Relaxed structures: P2/c ZnWO4(010) on P2/c ScNbO4(010)

1 cell of ZnWO4(010) on 1 of ScNbO4(010), with [100] along [100]; the film is strained by +4.1% and +2.9% in the plane and −3.1% along its normal. The learned potential PET-MAD placed the film on the substrate, for up to three pairs of terminations. DFT then relaxed up to 6 Å on each side of the interface, with the rest of the substrate held and the rest of the film rigid, and the same atoms of each slab alone.

The interface (8 Nb, 64 O, 8 Sc, 8 W and 8 Zn atoms), relaxed in r2SCAN+rVV10:
96
Lattice="4.8177 0 0 0.1017 5.0879 0 0 0 57.6" pbc="T T F"
O 3.614 2.811 7.114
O 1.344 4.837 7.113
Sc 4.837 1.281 7.767
Nb 2.477 3.823 8.175
O 3.496 0.254 8.749
O 1.362 2.305 8.754
O 3.542 2.808 9.887
O 1.423 4.832 9.887
Nb 2.436 1.275 10.394
Sc 0.078 3.816 11.082
O 3.683 0.456 11.523
O 1.183 2.088 11.523
O 3.739 3.017 12.775
O 1.231 4.614 12.775
Sc 0.025 1.272 13.17
Nb 2.485 3.816 13.926
O 3.47 0.313 14.373
O 1.399 2.231 14.373
O 3.521 2.857 15.565
O 1.45 4.775 15.565
Nb 2.434 1.272 16.012
Sc 0.076 3.816 16.768
O 3.688 0.473 17.163
O 1.181 2.071 17.163
O 3.739 3.017 18.448
O 1.231 4.614 18.448
Sc 0.025 1.272 18.843
Nb 2.485 3.816 19.599
O 3.47 0.313 20.046
O 1.399 2.231 20.046
O 3.521 2.857 21.237
O 1.45 4.775 21.237
Nb 2.434 1.272 21.684
Sc 0.076 3.816 22.44
O 3.688 0.473 22.835
O 1.181 2.071 22.835
O 3.743 3.012 24.115
O 1.229 4.617 24.115
Sc 0.027 1.272 24.511
Nb 2.484 3.813 25.258
O 3.472 0.307 25.701
O 1.403 2.23 25.708
O 3.531 2.858 26.909
O 1.456 4.763 26.911
Nb 2.448 1.263 27.358
Sc 0.083 3.803 28.068
O 3.713 0.462 28.477
O 1.194 2.071 28.491
O 3.751 3.081 29.826
O 1.317 4.556 29.795
Zn 0.04 1.278 30.067
W 2.481 3.789 30.91
O 3.496 0.296 31.284
O 1.514 2.228 31.291
O 3.615 2.789 32.519
O 1.625 4.707 32.52
W 2.643 1.22 32.899
Zn 0.261 3.719 33.673
O 3.815 0.447 33.995
O 1.368 1.927 33.97
O 3.904 2.992 35.321
O 1.455 4.481 35.321
Zn 0.22 1.194 35.637
W 2.68 3.737 36.407
O 3.621 0.232 36.796
O 1.638 2.155 36.796
O 3.671 2.776 38.018
O 1.688 4.699 38.018
W 2.629 1.193 38.406
Zn 0.271 3.737 39.177
O 3.853 0.447 39.493
O 1.405 1.938 39.492
O 3.904 2.992 40.832
O 1.455 4.481 40.832
Zn 0.22 1.194 41.147
W 2.68 3.737 41.918
O 3.621 0.232 42.306
O 1.638 2.155 42.307
O 3.671 2.776 43.529
O 1.688 4.699 43.529
W 2.629 1.193 43.917
Zn 0.271 3.737 44.687
O 3.853 0.447 45.003
O 1.405 1.938 45.003
O 3.902 2.99 46.326
O 1.449 4.482 46.327
Zn 0.218 1.195 46.675
W 2.68 3.741 47.397
O 3.616 0.209 47.811
O 1.635 2.181 47.813
O 3.687 2.748 49.028
O 1.657 4.744 49.027
W 2.615 1.203 49.498
Zn 0.254 3.76 49.906
O 3.769 0.298 50.504
O 1.468 2.106 50.507

The strained slab of P2/c ZnWO4(010) alone (32 O, 8 W and 8 Zn atoms), relaxed in r2SCAN+rVV10:
48
Lattice="4.8177 0 0 0.1017 5.0879 0 0 0 34.56" pbc="T T F"
O 3.857 2.812 6.925
O 1.567 4.602 6.924
Zn 0.251 1.165 7.534
W 2.711 3.707 7.942
O 3.677 0.165 8.41
O 1.646 2.161 8.411
O 3.707 2.72 9.622
O 1.72 4.691 9.622
W 2.663 1.162 10.035
Zn 0.304 3.705 10.769
O 3.882 0.413 11.111
O 1.442 1.91 11.111
O 3.938 2.96 12.439
O 1.489 4.449 12.439
Zn 0.254 1.161 12.754
W 2.714 3.705 13.525
O 3.655 0.2 13.913
O 1.672 2.122 13.913
O 3.705 2.743 15.136
O 1.722 4.666 15.135
W 2.663 1.161 15.524
Zn 0.304 3.705 16.294
O 3.887 0.414 16.61
O 1.439 1.906 16.609
O 3.938 2.96 17.949
O 1.489 4.449 17.949
Zn 0.254 1.161 18.265
W 2.714 3.705 19.036
O 3.655 0.2 19.424
O 1.672 2.122 19.424
O 3.705 2.743 20.646
O 1.722 4.666 20.646
W 2.663 1.161 21.034
Zn 0.304 3.705 21.805
O 3.887 0.414 22.121
O 1.439 1.906 22.12
O 3.935 2.958 23.443
O 1.483 4.45 23.445
Zn 0.252 1.162 23.793
W 2.713 3.708 24.515
O 3.65 0.177 24.928
O 1.668 2.148 24.93
O 3.72 2.716 26.145
O 1.691 4.712 26.144
W 2.649 1.171 26.615
Zn 0.288 3.728 27.023
O 3.802 0.266 27.622
O 1.501 2.074 27.624
